Relaxed structures from a DFT study of interstitial H near the interface of pseudomorphic Al0.25Ga0.75N on GaN(0001)

They can include metastable forms and reference structures, such as a clean host or a free molecule. Learned potentials proposed many of the starting structures, and made any amorphous part.

A periodic cell (Al20Ga140HN160, net moment 1 μB), relaxed in HSE06:
321
Lattice="12.7344 0 0 0 11.0283 0 0 0 25.7721" pbc="T T T"
N 0.001 1.84 0.711
N 3.184 1.838 0.667
N 6.368 1.84 0.71
N 9.552 1.838 0.666
N 1.591 4.594 0.711
N 4.778 4.594 0.711
N 7.958 4.594 0.71
N 11.145 4.594 0.71
N 0.001 7.352 0.666
N 3.184 7.354 0.711
N 6.368 7.352 0.667
N 9.552 7.354 0.711
N 1.594 10.108 0.71
N 4.774 10.108 0.711
N 7.962 10.108 0.71
N 11.142 10.108 0.711
Ga 1.597 0.922 1.334
Ga 4.771 0.922 1.334
Ga 7.964 0.922 1.333
Ga 11.138 0.922 1.334
Ga 0.001 3.676 1.347
Ga 3.184 3.671 1.334
Ga 6.368 3.676 1.347
Ga 9.552 3.671 1.334
Ga 1.588 6.436 1.334
Ga 4.78 6.436 1.334
Ga 7.955 6.436 1.334
Ga 11.148 6.436 1.334
Ga 0.001 9.185 1.334
Ga 3.184 9.19 1.347
Ga 6.368 9.185 1.334
Ga 9.551 9.19 1.347
N 1.594 0.92 3.291
N 4.774 0.92 3.291
N 7.961 0.92 3.29
N 11.141 0.92 3.291
N 0.001 3.676 3.299
N 3.184 3.674 3.291
N 6.368 3.676 3.299
N 9.551 3.674 3.291
N 1.591 6.434 3.291
N 4.778 6.434 3.291
N 7.958 6.434 3.291
N 11.145 6.434 3.291
N 0.001 9.188 3.291
N 3.184 9.19 3.299
N 6.368 9.188 3.291
N 9.551 9.19 3.299
Ga 0.001 1.837 3.928
Ga 3.184 1.838 3.931
Ga 6.368 1.837 3.927
Ga 9.552 1.838 3.93
Ga 1.593 4.596 3.928
Ga 4.775 4.596 3.928
Ga 7.961 4.596 3.928
Ga 11.142 4.596 3.928
Ga 0.001 7.352 3.931
Ga 3.184 7.351 3.928
Ga 6.368 7.352 3.931
Ga 9.552 7.351 3.928
Ga 1.592 10.11 3.928
Ga 4.777 10.11 3.928
Ga 7.959 10.11 3.927
Ga 11.144 10.11 3.928
N 0.001 1.838 5.884
N 3.184 1.838 5.886
N 6.368 1.838 5.884
N 9.552 1.838 5.885
N 1.593 4.595 5.884
N 4.776 4.595 5.884
N 7.96 4.595 5.884
N 11.143 4.595 5.884
N 0.001 7.352 5.886
N 3.184 7.352 5.884
N 6.368 7.352 5.885
N 9.552 7.352 5.884
N 1.592 10.109 5.884
N 4.776 10.109 5.884
N 7.96 10.109 5.883
N 11.144 10.109 5.884
Ga 1.592 0.919 6.52
Ga 4.776 0.919 6.52
Ga 7.959 0.919 6.52
Ga 11.144 0.919 6.52
Ga 0.001 3.676 6.52
Ga 3.184 3.677 6.52
Ga 6.368 3.676 6.52
Ga 9.552 3.677 6.52
Ga 1.593 6.433 6.521
Ga 4.776 6.433 6.52
Ga 7.96 6.433 6.52
Ga 11.143 6.433 6.52
Ga 0.001 9.191 6.52
Ga 3.184 9.19 6.52
Ga 6.368 9.191 6.52
Ga 9.552 9.19 6.519
N 1.592 0.918 8.475
N 4.776 0.919 8.475
N 7.96 0.919 8.475
N 11.144 0.919 8.475
N 0.001 3.676 8.477
N 3.184 3.676 8.475
N 6.368 3.676 8.477
N 9.552 3.676 8.475
N 1.593 6.433 8.476
N 4.776 6.433 8.475
N 7.96 6.434 8.475
N 11.143 6.433 8.475
N 0.001 9.19 8.476
N 3.184 9.19 8.478
N 6.368 9.191 8.475
N 9.552 9.19 8.477
Ga 0.001 1.837 9.112
Ga 3.184 1.838 9.109
Ga 6.368 1.837 9.111
Ga 9.552 1.838 9.108
Ga 1.594 4.596 9.113
Ga 4.775 4.596 9.112
Ga 7.961 4.596 9.111
Ga 11.143 4.596 9.112
Ga 0.001 7.352 9.111
Ga 3.185 7.351 9.113
Ga 6.367 7.352 9.109
Ga 9.552 7.351 9.111
Ga 1.592 10.11 9.113
Ga 4.777 10.109 9.111
Ga 7.959 10.109 9.111
Ga 11.145 10.109 9.112
N 0.002 1.836 11.068
N 3.184 1.839 11.063
N 6.367 1.835 11.068
N 9.553 1.838 11.062
N 1.596 4.596 11.07
N 4.773 4.597 11.068
N 7.963 4.597 11.068
N 11.142 4.597 11.068
N 3.185 7.349 11.07
N 0.002 7.352 11.065
N 6.367 7.353 11.063
N 9.553 7.35 11.068
N 1.591 10.11 11.07
N 4.778 10.109 11.068
N 7.958 10.11 11.068
N 11.146 10.11 11.068
Ga 1.595 0.92 11.707
Ga 4.772 0.919 11.703
Ga 7.962 0.919 11.704
Ga 11.143 0.919 11.704
Ga 0.001 3.676 11.696
Ga 3.185 3.674 11.708
Ga 6.368 3.676 11.692
Ga 9.553 3.674 11.704
Ga 1.591 6.434 11.708
Ga 4.779 6.434 11.708
Ga 7.958 6.437 11.703
Ga 11.146 6.434 11.708
Ga 0.001 9.188 11.708
Ga 3.184 9.189 11.696
Ga 6.368 9.188 11.707
Ga 9.552 9.191 11.696
N 0.001 3.676 13.645
N 6.368 3.676 13.639
N 3.184 9.188 13.645
N 9.552 9.192 13.644
N 1.622 0.936 13.668
N 4.741 0.933 13.662
N 7.99 0.936 13.663
N 11.117 0.934 13.662
N 3.186 3.641 13.669
N 9.553 3.642 13.663
N 1.563 6.449 13.669
N 4.807 6.449 13.669
N 7.93 6.457 13.662
N 11.174 6.45 13.668
N 0.001 9.154 13.668
N 6.368 9.157 13.668
Ga 0.001 1.839 14.284
Al 3.184 1.837 14.27
Ga 6.364 1.837 14.272
Al 9.555 1.836 14.26
Ga 1.592 4.593 14.286
Ga 4.781 4.592 14.288
Ga 7.959 4.599 14.272
Ga 11.145 4.594 14.285
Al 0.001 7.351 14.272
Ga 3.185 7.352 14.286
Al 6.368 7.354 14.27
Ga 9.552 7.356 14.284
Ga 1.594 10.108 14.285
Ga 4.773 10.108 14.284
Ga 7.962 10.11 14.285
Ga 11.143 10.108 14.284
N 9.568 1.829 16.149
N 3.18 1.838 16.166
N 0.003 1.873 16.242
N 6.347 1.859 16.22
N 1.564 4.576 16.243
N 4.814 4.573 16.245
N 7.931 4.603 16.22
N 11.174 4.577 16.242
N 0.002 7.351 16.167
N 3.185 7.384 16.243
N 6.367 7.357 16.166
N 9.555 7.392 16.241
N 1.623 10.091 16.242
N 4.742 10.088 16.241
N 7.99 10.094 16.243
N 11.116 10.09 16.242
Ga 1.599 0.922 16.845
Ga 4.761 0.918 16.842
Ga 7.966 0.93 16.839
Ga 11.141 0.921 16.843
Al 0.002 3.676 16.841
Ga 3.188 3.667 16.845
Al 6.385 3.666 16.841
Ga 9.546 3.666 16.839
Ga 1.586 6.435 16.846
Ga 4.786 6.434 16.845
Ga 7.953 6.447 16.842
Ga 11.151 6.437 16.845
Ga 0.002 9.18 16.845
Al 3.183 9.187 16.841
Ga 6.367 9.185 16.845
Al 9.553 9.193 16.841
H 7.932 2.773 17.735
N 0.004 3.676 18.735
N 3.183 9.191 18.735
N 9.553 9.187 18.735
N 1.624 0.938 18.804
N 4.741 0.937 18.802
N 7.99 0.919 18.82
N 11.111 0.938 18.803
N 3.181 3.638 18.804
N 9.567 3.649 18.82
N 6.353 3.685 18.754
N 1.56 6.452 18.804
N 4.806 6.454 18.804
N 7.927 6.454 18.803
N 11.179 6.455 18.803
N 6.365 9.149 18.804
N 0.001 9.154 18.803
Ga 0.001 1.846 19.408
Al 3.183 1.838 19.407
Ga 6.36 1.84 19.418
Al 9.555 1.836 19.413
Ga 1.586 4.592 19.408
Ga 4.767 4.6 19.416
Ga 7.954 4.6 19.418
Ga 11.164 4.599 19.415
Al 0.003 7.355 19.407
Ga 3.183 7.363 19.408
Al 6.366 7.351 19.407
Ga 9.554 7.358 19.408
Ga 1.599 10.107 19.407
Ga 4.768 10.104 19.408
Ga 7.966 10.089 19.415
Ga 11.137 10.105 19.408
N 3.184 1.838 21.297
N 9.552 1.838 21.301
N 0.001 7.353 21.297
N 6.367 7.351 21.298
N 0.001 1.876 21.367
N 6.366 1.874 21.372
N 1.56 4.577 21.367
N 4.805 4.578 21.372
N 7.927 4.578 21.372
N 11.179 4.579 21.372
N 3.184 7.39 21.367
N 9.552 7.389 21.367
N 1.625 10.091 21.366
N 4.743 10.09 21.367
N 7.992 10.086 21.372
N 11.111 10.091 21.367
Ga 1.599 0.923 21.97
Ga 4.766 0.922 21.973
Ga 7.967 0.921 21.971
Ga 11.137 0.923 21.972
Al 0.002 3.676 21.974
Ga 3.182 3.667 21.973
Al 6.366 3.677 21.973
Ga 9.553 3.668 21.971
Ga 1.585 6.438 21.97
Ga 4.782 6.439 21.973
Ga 7.952 6.439 21.973
Ga 11.152 6.439 21.973
Ga 0.001 9.182 21.97
Al 3.183 9.191 21.971
Ga 6.366 9.18 21.973
Al 9.553 9.189 21.974
N 1.627 0.939 23.927
N 4.741 0.938 23.929
N 7.994 0.938 23.928
N 11.109 0.939 23.928
N 3.184 3.636 23.929
N 9.552 3.637 23.928
N 0.001 3.676 23.866
N 6.367 3.676 23.866
N 1.558 6.453 23.927
N 4.81 6.454 23.929
N 7.925 6.454 23.929
N 11.178 6.454 23.929
N 0.001 9.151 23.927
N 3.184 9.19 23.865
N 6.367 9.15 23.929
N 9.552 9.19 23.866
Ga 0.001 1.843 24.53
Al 3.184 1.838 24.54
Ga 6.368 1.843 24.529
Al 9.552 1.838 24.538
Ga 1.588 4.593 24.53
Ga 4.78 4.593 24.53
Ga 7.955 4.593 24.529
Ga 11.148 4.593 24.53
Al 0.001 7.353 24.539
Ga 3.184 7.358 24.53
Al 6.368 7.352 24.54
Ga 9.552 7.357 24.531
Ga 1.597 10.107 24.529
Ga 4.771 10.106 24.53
Ga 7.964 10.106 24.529
Ga 11.139 10.107 24.53

A periodic cell (Al20Ga140HN160, net moment 1 μB), relaxed in HSE06:
321
Lattice="12.7344 0 0 0 11.0283 0 0 0 25.7721" pbc="T T T"
N 0.004 1.836 0.723
N 3.187 1.835 0.673
N 6.37 1.839 0.717
N 9.554 1.835 0.673
N 1.595 4.591 0.72
N 4.782 4.591 0.715
N 7.96 4.591 0.715
N 11.148 4.591 0.718
N 0.004 7.349 0.676
N 6.371 7.349 0.67
N 3.187 7.352 0.717
N 9.553 7.351 0.718
N 1.597 10.105 0.718
N 4.777 10.105 0.716
N 7.964 10.104 0.718
N 11.143 10.103 0.72
Ga 1.601 0.919 1.342
Ga 4.774 0.919 1.339
Ga 7.966 0.919 1.339
Ga 11.14 0.918 1.341
Ga 3.188 3.668 1.34
Ga 9.554 3.668 1.339
Ga 1.591 6.434 1.341
Ga 4.784 6.433 1.339
Ga 7.956 6.433 1.34
Ga 11.149 6.433 1.34
Ga 0.003 9.182 1.343
Ga 6.369 9.181 1.339
Ga 0.003 3.674 1.354
Ga 6.371 3.674 1.353
Ga 3.187 9.188 1.353
Ga 9.553 9.187 1.355
N 1.593 0.919 3.298
N 4.773 0.92 3.296
N 7.96 0.92 3.295
N 11.139 0.919 3.297
N 3.183 3.674 3.296
N 6.367 3.676 3.304
N 9.55 3.674 3.296
N 12.733 3.676 3.305
N 1.589 6.434 3.297
N 4.776 6.434 3.295
N 7.956 6.434 3.296
N 11.143 6.434 3.297
N -0.001 9.188 3.298
N 3.182 9.19 3.304
N 6.366 9.188 3.295
N 9.55 9.19 3.306
Ga 3.182 1.838 3.935
Ga 6.366 1.837 3.932
Ga 9.55 1.838 3.936
Ga 12.733 1.837 3.933
Ga 1.591 4.595 3.933
Ga 4.773 4.595 3.932
Ga 7.959 4.595 3.933
Ga 11.14 4.595 3.933
Ga 3.182 7.351 3.932
Ga 6.366 7.352 3.935
Ga 9.55 7.351 3.933
Ga 12.733 7.352 3.937
Ga 1.59 10.109 3.934
Ga 4.775 10.109 3.931
Ga 7.957 10.11 3.931
Ga 11.142 10.11 3.934
N 3.178 1.84 5.889
N 6.363 1.84 5.888
N 9.547 1.841 5.89
N 12.729 1.84 5.889
N 1.586 4.598 5.888
N 4.77 4.597 5.887
N 7.955 4.598 5.889
N 11.137 4.597 5.889
N 3.177 7.354 5.886
N 6.363 7.355 5.889
N 9.546 7.354 5.889
N 12.729 7.354 5.891
N 1.586 10.111 5.889
N 4.77 10.111 5.886
N 7.954 10.112 5.887
N 11.139 10.112 5.889
Ga 1.586 0.921 6.524
Ga 4.77 0.921 6.521
Ga 7.955 0.921 6.523
Ga 11.137 0.921 6.526
Ga 3.176 3.678 6.521
Ga 6.362 3.679 6.523
Ga 9.546 3.679 6.525
Ga 12.728 3.678 6.525
Ga 1.586 6.435 6.524
Ga 4.768 6.436 6.519
Ga 7.954 6.436 6.524
Ga 11.137 6.434 6.524
Ga 3.178 9.192 6.523
Ga 6.362 9.195 6.521
Ga 9.546 9.194 6.523
Ga 12.729 9.193 6.526
N 1.582 0.922 8.479
N 4.765 0.923 8.475
N 7.953 0.924 8.477
N 11.133 0.924 8.482
N 3.17 3.68 8.475
N 6.357 3.681 8.48
N 9.541 3.681 8.48
N 12.723 3.68 8.483
N 1.582 6.437 8.479
N 4.763 6.44 8.472
N 7.95 6.439 8.479
N 11.135 6.435 8.479
N 3.174 9.194 8.48
N 6.359 9.2 8.475
N 9.543 9.197 8.48
N 12.725 9.194 8.481
Ga 3.174 1.842 9.111
Ga 6.359 1.837 9.108
Ga 9.542 1.844 9.117
Ga 12.726 1.841 9.117
Ga 1.581 4.6 9.115
Ga 4.759 4.603 9.105
Ga 7.951 4.601 9.114
Ga 11.13 4.599 9.12
Ga 3.173 7.356 9.115
Ga 6.354 7.361 9.103
Ga 9.546 7.358 9.11
Ga 12.725 7.356 9.115
Ga 1.582 10.114 9.117
Ga 4.766 10.116 9.113
Ga 7.95 10.116 9.115
Ga 11.136 10.115 9.118
N 3.171 1.843 11.063
N 6.356 1.833 11.061
N 9.541 1.848 11.074
N 12.725 1.84 11.072
N 1.576 4.602 11.07
N 4.748 4.608 11.056
N 7.944 4.607 11.073
N 11.124 4.6 11.079
N 3.168 7.356 11.071
N 6.345 7.369 11.053
N 9.547 7.362 11.064
N 12.721 7.356 11.07
N 1.578 10.115 11.073
N 4.763 10.119 11.069
N 7.948 10.12 11.072
N 11.136 10.118 11.075
Ga 1.583 0.924 11.711
Ga 4.761 0.927 11.707
Ga 7.952 0.929 11.714
Ga 11.133 0.927 11.714
Ga 3.165 3.679 11.704
Ga 6.335 3.676 11.665
Ga 9.533 3.683 11.72
Ga 12.72 3.679 11.701
Ga 1.576 6.439 11.711
Ga 4.763 6.442 11.704
Ga 11.131 6.438 11.714
Ga 7.941 6.463 11.679
Ga 3.172 9.196 11.699
Ga 6.354 9.202 11.706
Ga 9.541 9.2 11.7
Ga 12.724 9.191 11.712
N 6.312 3.672 13.598
N 12.715 3.675 13.648
N 7.905 6.504 13.624
N 3.173 9.196 13.647
N 1.612 0.937 13.673
N 4.732 0.947 13.668
N 11.106 0.944 13.673
N 7.983 0.952 13.679
N 3.157 3.643 13.661
N 9.508 3.664 13.699
N 1.547 6.453 13.672
N 4.789 6.46 13.667
N 11.155 6.45 13.678
N 6.353 9.183 13.664
N 9.54 9.202 13.65
N 12.725 9.155 13.673
Ga 7.875 4.645 14.18
Al 3.171 1.845 14.272
Al 9.548 1.846 14.29
Ga 12.729 1.841 14.295
Ga 6.355 1.854 14.278
Ga 1.572 4.596 14.286
Ga 4.743 4.602 14.28
Ga 11.129 4.593 14.303
Ga 3.167 7.361 14.288
Al 6.342 7.383 14.265
Ga 9.534 7.361 14.28
Al 12.72 7.351 14.28
Ga 1.583 10.109 14.29
Ga 4.759 10.123 14.286
Ga 7.95 10.123 14.293
Ga 11.135 10.111 14.288
N 7.489 4.832 16.06
N 3.177 1.841 16.171
N 9.616 1.757 16.182
N 6.368 1.895 16.241
N 1.568 4.582 16.242
N 4.704 4.594 16.237
N 12.724 7.338 16.175
N 3.161 7.4 16.244
N 6.303 7.439 16.16
N 9.535 7.38 16.242
N 1.616 10.086 16.248
N 4.724 10.122 16.244
N 11.126 10.051 16.245
N 0.016 1.859 16.257
N 11.28 4.571 16.252
N 7.986 10.107 16.253
H 8.345 4.335 16.431
Ga 4.763 0.937 16.849
Al 6.232 3.691 16.836
Ga 4.758 6.454 16.839
Ga 7.878 6.548 16.841
Al 3.178 9.197 16.847
Al 9.548 9.189 16.845
Ga 1.61 0.909 16.856
Ga 7.98 0.945 16.86
Ga 11.183 0.856 16.865
Al 0.061 3.662 16.861
Ga 3.148 3.664 16.859
Ga 1.577 6.434 16.852
Ga 11.139 6.419 16.861
Ga 0.008 9.156 16.854
Ga 6.343 9.233 16.854
Ga 9.826 3.516 16.982
N 6.378 3.676 18.722
N 3.191 9.188 18.741
N 9.557 9.181 18.74
N 1.639 0.928 18.815
N 4.755 0.94 18.809
N 8.008 0.937 18.819
N 11.135 0.91 18.824
N 3.195 3.632 18.818
N 0.029 3.663 18.755
N 1.567 6.443 18.813
N 7.929 6.446 18.794
N 11.183 6.44 18.819
N 4.812 6.451 18.802
N 0.012 9.139 18.813
N 6.371 9.156 18.812
N 9.633 3.592 18.92
Ga 0.017 1.833 19.428
Al 3.195 1.833 19.419
Ga 6.381 1.846 19.412
Ga 1.606 4.587 19.429
Ga 4.793 4.594 19.415
Ga 7.986 4.573 19.383
Al 0.01 7.343 19.418
Al 6.369 7.35 19.41
Ga 9.556 7.349 19.412
Ga 3.189 7.358 19.413
Ga 1.607 10.098 19.419
Ga 4.774 10.107 19.417
Ga 7.972 10.1 19.415
Ga 11.149 10.081 19.424
Al 9.579 1.794 19.462
Ga 11.201 4.592 19.465
N 3.194 1.832 21.308
N 9.564 1.811 21.339
N 0.01 7.345 21.308
N 6.375 7.345 21.299
N 0.011 1.867 21.386
N 6.379 1.871 21.371
N 1.574 4.57 21.384
N 4.82 4.572 21.371
N 7.942 4.567 21.354
N 11.201 4.576 21.409
N 3.192 7.385 21.372
N 9.558 7.38 21.372
N 1.632 10.084 21.377
N 4.75 10.087 21.375
N 7.998 10.081 21.374
N 11.12 10.076 21.381
Ga 1.612 0.916 21.983
Ga 4.779 0.919 21.978
Ga 7.97 0.91 21.988
Ga 11.152 0.906 21.995
Al 0.019 3.667 21.997
Ga 3.198 3.661 21.98
Al 6.382 3.672 21.972
Ga 9.564 3.657 21.973
Ga 1.594 6.432 21.982
Ga 4.791 6.433 21.976
Ga 7.959 6.425 21.97
Ga 11.16 6.438 21.99
Ga 0.011 9.172 21.983
Al 3.192 9.185 21.979
Ga 6.374 9.174 21.975
Al 9.556 9.18 21.98
N 1.635 0.933 23.938
N 4.749 0.934 23.934
N 7.997 0.931 23.941
N 11.119 0.93 23.946
N 3.193 3.632 23.936
N 9.558 3.631 23.933
N 0.011 3.668 23.885
N 6.376 3.672 23.866
N 1.564 6.448 23.938
N 4.816 6.448 23.932
N 7.93 6.446 23.928
N 11.183 6.451 23.943
N 0.008 9.145 23.938
N 6.373 9.145 23.932
N 3.19 9.185 23.872
N 9.556 9.184 23.873
Ga 0.009 1.836 24.545
Al 3.192 1.833 24.547
Ga 6.373 1.84 24.537
Al 9.557 1.832 24.545
Ga 1.598 4.588 24.541
Ga 4.789 4.588 24.535
Ga 7.963 4.587 24.534
Ga 11.153 4.587 24.537
Al 6.374 7.346 24.543
Ga 3.191 7.353 24.537
Ga 9.554 7.352 24.538
Ga 1.603 10.101 24.539
Ga 4.778 10.102 24.535
Ga 7.968 10.1 24.538
Ga 11.144 10.098 24.541
Al 0.007 7.348 24.551

A periodic cell (Al20Ga140HN160, charge -1), relaxed in HSE06:
321
Lattice="12.7344 0 0 0 11.0283 0 0 0 25.7721" pbc="T T T"
N 0.001 1.84 0.713
N 3.184 1.838 0.669
N 6.367 1.84 0.711
N 9.552 1.838 0.667
N 1.591 4.595 0.714
N 4.777 4.594 0.712
N 7.958 4.594 0.711
N 11.146 4.594 0.712
N 0.001 7.353 0.668
N 3.184 7.355 0.713
N 6.368 7.352 0.67
N 9.552 7.354 0.714
N 1.594 10.108 0.712
N 4.774 10.108 0.713
N 7.962 10.108 0.711
N 11.142 10.108 0.713
Ga 1.597 0.922 1.333
Ga 4.771 0.922 1.331
Ga 7.964 0.922 1.33
Ga 11.138 0.922 1.332
Ga 0 3.676 1.345
Ga 3.184 3.671 1.332
Ga 6.368 3.676 1.343
Ga 9.551 3.671 1.33
Ga 1.588 6.437 1.333
Ga 4.78 6.436 1.332
Ga 7.955 6.435 1.332
Ga 11.148 6.436 1.332
Ga 0.001 9.185 1.333
Ga 3.184 9.191 1.346
Ga 6.368 9.185 1.332
Ga 9.551 9.19 1.345
N 1.594 0.92 3.291
N 4.774 0.92 3.29
N 7.961 0.92 3.289
N 11.142 0.92 3.29
N 0.001 3.676 3.299
N 3.184 3.674 3.29
N 6.368 3.676 3.297
N 9.552 3.674 3.289
N 1.59 6.434 3.291
N 4.777 6.434 3.29
N 7.958 6.434 3.29
N 11.146 6.434 3.29
N 0.001 9.188 3.291
N 3.184 9.19 3.299
N 6.367 9.188 3.29
N 9.552 9.19 3.298
Ga 0.001 1.837 3.927
Ga 3.184 1.838 3.93
Ga 6.368 1.837 3.925
Ga 9.551 1.838 3.929
Ga 1.593 4.596 3.927
Ga 4.775 4.596 3.926
Ga 7.96 4.596 3.926
Ga 11.142 4.596 3.926
Ga 0.001 7.352 3.931
Ga 3.184 7.351 3.928
Ga 6.368 7.352 3.929
Ga 9.552 7.351 3.926
Ga 1.592 10.11 3.928
Ga 4.777 10.11 3.926
Ga 7.959 10.11 3.925
Ga 11.144 10.11 3.926
N 0.001 1.838 5.882
N 3.184 1.838 5.884
N 6.367 1.838 5.881
N 9.552 1.838 5.883
N 1.593 4.596 5.882
N 4.775 4.596 5.881
N 7.96 4.596 5.881
N 11.144 4.596 5.881
N 0.002 7.352 5.885
N 3.184 7.352 5.883
N 6.368 7.352 5.883
N 9.552 7.352 5.881
N 1.592 10.109 5.883
N 4.776 10.109 5.882
N 7.959 10.109 5.88
N 11.145 10.109 5.882
Ga 1.592 0.918 6.521
Ga 4.776 0.919 6.52
Ga 7.959 0.919 6.518
Ga 11.144 0.919 6.52
Ga 0.001 3.677 6.521
Ga 3.184 3.677 6.521
Ga 6.367 3.676 6.519
Ga 9.552 3.677 6.519
Ga 1.593 6.433 6.524
Ga 4.775 6.433 6.521
Ga 7.96 6.434 6.52
Ga 11.143 6.433 6.521
Ga 0.001 9.19 6.522
Ga 3.184 9.189 6.522
Ga 6.368 9.191 6.519
Ga 9.552 9.19 6.519
N 1.592 0.917 8.473
N 4.774 0.918 8.472
N 7.959 0.918 8.469
N 11.145 0.918 8.472
N 0.002 3.677 8.475
N 3.183 3.677 8.472
N 6.367 3.677 8.473
N 9.553 3.677 8.47
N 1.593 6.432 8.477
N 4.775 6.433 8.472
N 7.96 6.436 8.472
N 11.144 6.434 8.473
N 0.002 9.189 8.474
N 3.183 9.188 8.476
N 6.367 9.191 8.47
N 9.552 9.191 8.472
Ga 0.002 1.838 9.114
Ga 3.183 1.839 9.111
Ga 6.367 1.837 9.111
Ga 9.552 1.838 9.108
Ga 1.594 4.595 9.12
Ga 4.774 4.596 9.115
Ga 7.961 4.597 9.111
Ga 11.144 4.596 9.115
Ga 3.185 7.349 9.12
Ga 0.001 7.351 9.117
Ga 6.366 7.354 9.112
Ga 9.553 7.353 9.114
Ga 1.591 10.109 9.117
Ga 4.777 10.108 9.113
Ga 7.959 10.109 9.112
Ga 11.145 10.108 9.114
N 0.004 1.838 11.064
N 3.18 1.841 11.058
N 6.365 1.834 11.059
N 9.554 1.837 11.054
N 1.596 4.595 11.073
N 4.772 4.598 11.064
N 7.963 4.601 11.06
N 11.144 4.598 11.065
N 0.002 7.349 11.067
N 3.185 7.346 11.072
N 6.363 7.356 11.059
N 9.556 7.354 11.064
N 1.59 10.109 11.07
N 4.777 10.106 11.063
N 7.957 10.109 11.061
N 11.147 10.107 11.064
Ga 1.594 0.92 11.713
Ga 4.768 0.917 11.7
Ga 7.962 0.919 11.704
Ga 11.146 0.918 11.701
Ga -0.001 3.677 11.708
Ga 3.188 3.675 11.72
Ga 6.368 3.677 11.693
Ga 9.553 3.675 11.705
Ga 1.591 6.432 11.719
Ga 4.78 6.431 11.72
Ga 7.958 6.443 11.702
Ga 11.144 6.432 11.719
Ga 0 9.185 11.715
Ga 3.185 9.187 11.704
Ga 6.369 9.191 11.716
Ga 9.55 9.194 11.704
N 4.727 0.926 13.644
N 7.99 0.94 13.649
N 11.126 0.929 13.646
N 9.552 3.642 13.65
N 6.372 3.675 13.626
N 7.93 6.475 13.645
N 3.182 9.181 13.647
N 9.549 9.2 13.647
N 1.62 0.932 13.668
N 3.191 3.642 13.676
N 12.732 3.677 13.652
N 1.563 6.446 13.674
N 4.811 6.445 13.677
N 11.17 6.447 13.674
N 0.001 9.149 13.671
N 6.369 9.165 13.67
Ga -0.001 1.838 14.292
Al 3.182 1.835 14.276
Ga 6.353 1.831 14.262
Al 9.563 1.833 14.252
Ga 1.593 4.588 14.3
Ga 4.8 4.582 14.321
Ga 7.959 4.615 14.263
Ga 11.131 4.586 14.315
Al -0.001 7.345 14.282
Ga 3.188 7.345 14.298
Al 6.37 7.362 14.278
Ga 9.55 7.364 14.293
Ga 1.594 10.103 14.293
Ga 4.771 10.108 14.29
Ga 7.962 10.128 14.313
Ga 11.143 10.11 14.291
N 9.614 1.804 16.11
N 3.166 1.835 16.168
N 6.289 1.822 16.174
N 0.011 1.871 16.246
N 7.936 4.676 16.176
N 0.001 7.341 16.175
N 6.362 7.379 16.17
N 9.561 7.414 16.246
N 1.622 10.083 16.248
N 4.73 10.078 16.243
N 11.125 10.086 16.246
N 4.856 4.55 16.27
N 1.568 4.569 16.253
N 11.15 4.563 16.263
N 3.189 7.37 16.252
N 7.991 10.129 16.262
Ga 1.597 0.921 16.85
Ga 4.747 0.91 16.835
Ga 11.145 0.92 16.839
Al 12.722 3.676 16.847
Ga 11.138 6.421 16.849
Ga 7.954 6.47 16.835
Ga -0.001 9.171 16.85
Al 3.183 9.175 16.846
Ga 6.375 9.207 16.85
Al 9.545 9.215 16.848
Ga 7.96 1.043 16.88
Al 6.506 3.599 16.892
Ga 9.448 3.617 16.88
Ga 3.213 3.666 16.85
Ga 1.586 6.426 16.852
Ga 4.804 6.414 16.85
H 7.939 2.771 17.508
N 0.007 3.677 18.744
N 3.181 9.192 18.741
N 9.554 9.184 18.745
N 1.623 0.938 18.811
N 4.742 0.938 18.805
N 11.108 0.94 18.807
N 3.177 3.638 18.814
N 6.326 3.7 18.803
N 1.559 6.453 18.813
N 4.801 6.457 18.814
N 7.927 6.452 18.805
N 11.182 6.459 18.812
N 6.362 9.146 18.813
N 0.001 9.155 18.811
N 7.991 0.893 18.864
N 9.59 3.663 18.863
Al 3.186 1.839 19.407
Ga 6.376 1.85 19.413
Al 9.542 1.843 19.414
Ga 12.73 1.848 19.407
Ga 1.586 4.589 19.408
Ga 4.763 4.601 19.426
Ga 7.954 4.582 19.412
Ga 11.165 4.602 19.422
Al 6.366 7.347 19.406
Al 0.001 7.356 19.409
Ga 3.184 7.363 19.408
Ga 9.552 7.354 19.406
Ga 1.598 10.108 19.408
Ga 4.771 10.108 19.406
Ga 7.964 10.086 19.422
Ga 11.132 10.109 19.407
N 3.184 1.839 21.303
N 9.553 1.837 21.313
N 6.366 7.35 21.304
N 0.002 7.355 21.303
N 0.001 1.877 21.373
N 6.365 1.873 21.383
N 1.56 4.577 21.375
N 4.796 4.583 21.392
N 7.927 4.579 21.383
N 11.186 4.583 21.39
N 3.182 7.393 21.373
N 9.553 7.387 21.374
N 1.624 10.092 21.372
N 4.742 10.09 21.372
N 7.991 10.078 21.39
N 11.111 10.091 21.373
Ga 1.599 0.925 21.968
Ga 4.768 0.923 21.97
Ga 7.966 0.918 21.965
Ga 11.135 0.924 21.97
Al 0.003 3.677 21.977
Ga 3.181 3.668 21.975
Al 6.364 3.678 21.969
Ga 9.555 3.671 21.966
Ga 1.585 6.438 21.969
Ga 4.78 6.441 21.975
Ga 7.952 6.437 21.97
Ga 11.153 6.44 21.974
Ga 0 9.184 21.969
Al 3.183 9.192 21.971
Ga 6.365 9.178 21.973
Al 9.552 9.186 21.975
N 1.627 0.939 23.931
N 4.739 0.938 23.933
N 7.994 0.938 23.932
N 11.11 0.938 23.933
N 3.182 3.635 23.937
N 9.553 3.637 23.932
N 0.003 3.675 23.873
N 6.367 3.677 23.87
N 1.558 6.453 23.932
N 4.809 6.456 23.936
N 7.925 6.455 23.934
N 11.178 6.455 23.936
N 6.365 9.15 23.935
N 0.001 9.151 23.931
N 3.183 9.191 23.868
N 9.554 9.189 23.873
Ga 0.001 1.842 24.529
Al 3.184 1.837 24.539
Ga 6.368 1.843 24.524
Al 9.551 1.838 24.535
Ga 1.588 4.593 24.53
Ga 4.78 4.593 24.526
Ga 7.955 4.593 24.524
Ga 11.148 4.593 24.526
Al 0.001 7.353 24.539
Ga 3.183 7.358 24.529
Al 6.368 7.353 24.54
Ga 9.551 7.357 24.53
Ga 1.597 10.107 24.527
Ga 4.771 10.107 24.528
Ga 7.964 10.107 24.525
Ga 11.14 10.107 24.529
